Relaxed crystal structures

Y4N2S3 (C2/m), relaxed in r2SCAN:
{"group": "C2/m", "cell": {"a": 12.925, "b": 3.831, "c": 9.854, "beta": 128.42}, "sites": [["Y", "4i", 0.2401, 0, 0.3518], ["Y", "4i", 0.437, 0, 0.1461], ["N", "4i", 0.3566, 0, 0.6388], ["S", "2a", 0, 0, 0], ["S", "4i", 0.1735, 0, 0.7834]]}

YAlN2 (I-42d), relaxed in r2SCAN:
{"group": "I-42d", "cell": {"a": 5.371, "c": 7.071}, "sites": [["Al", "4a", 0, 0, 0], ["Y", "4b", 0, 0, 0.5], ["N", "8d", 0.1906, 0.25, 0.125]]}

Y3Mg3N5 (R3m), relaxed in r2SCAN:
{"group": "R3m", "cell": {"a": 3.46, "c": 43.67}, "sites": [["N", "3a", 0, 0, 0], ["Mg", "3a", 0, 0, 0.0476], ["N", "3a", 0, 0, 0.4044], ["Y", "3a", 0, 0, 0.7688], ["N", "3a", 0, 0, 0.1356], ["Y", "3a", 0, 0, 0.5003], ["N", "3a", 0, 0, 0.867], ["Y", "3a", 0, 0, 0.2318], ["N", "3a", 0, 0, 0.5985], ["Mg", "3a", 0, 0, 0.9522], ["Mg", "3a", 0, 0, 0.6642]]}

Y2ZnN2S (R-3m), relaxed in r2SCAN:
{"group": "R-3m", "cell": {"a": 3.717, "c": 27.302}, "sites": [["S", "3a", 0, 0, 0], ["Y", "6c", 0, 0, 0.2643], ["N", "6c", 0, 0, 0.4337], ["Zn", "3b", 0, 0, 0.5]]}

Y2BeN2S (R-3m), relaxed in r2SCAN:
{"group": "R-3m", "cell": {"a": 3.707, "c": 25.685}, "sites": [["S", "3a", 0, 0, 0], ["Y", "6c", 0, 0, 0.2599], ["N", "6c", 0, 0, 0.4406], ["Be", "3b", 0, 0, 0.5]]}

Y2ZnN2S (R-3m), relaxed in PBEsol:
{"group": "R-3m", "cell": {"a": 3.685, "c": 27.084}, "sites": [["S", "3a", 0, 0, 0], ["Y", "6c", 0, 0, 0.2646], ["N", "6c", 0, 0, 0.4333], ["Zn", "3b", 0, 0, 0.5]]}

YN (Fm-3m), relaxed in PBEsol:
{"group": "Fm-3m", "cell": {"a": 4.856}, "sites": [["Y", "4a", 0, 0, 0], ["N", "4b", 0.5, 0.5, 0.5]]}

Y2ZnN2S (P63/mmc), relaxed in r2SCAN:
{"group": "P6_3/mmc", "cell": {"a": 3.717, "c": 18.207}, "sites": [["S", "2a", 0, 0, 0], ["Y", "4f", "1/3", "2/3", 0.6036], ["N", "4f", "1/3", "2/3", 0.1506], ["Zn", "2c", "1/3", "2/3", 0.25]]}

Y2ZnN2S (R3m), relaxed in r2SCAN:
{"group": "R3m", "cell": {"a": 3.524, "c": 26.896}, "sites": [["N", "3a", 0, 0, 0], ["Y", "3a", 0, 0, 0.3805], ["N", "3a", 0, 0, 0.7688], ["Y", "3a", 0, 0, 0.1514], ["S", "3a", 0, 0, 0.5484], ["Zn", "3a", 0, 0, 0.6314]]}
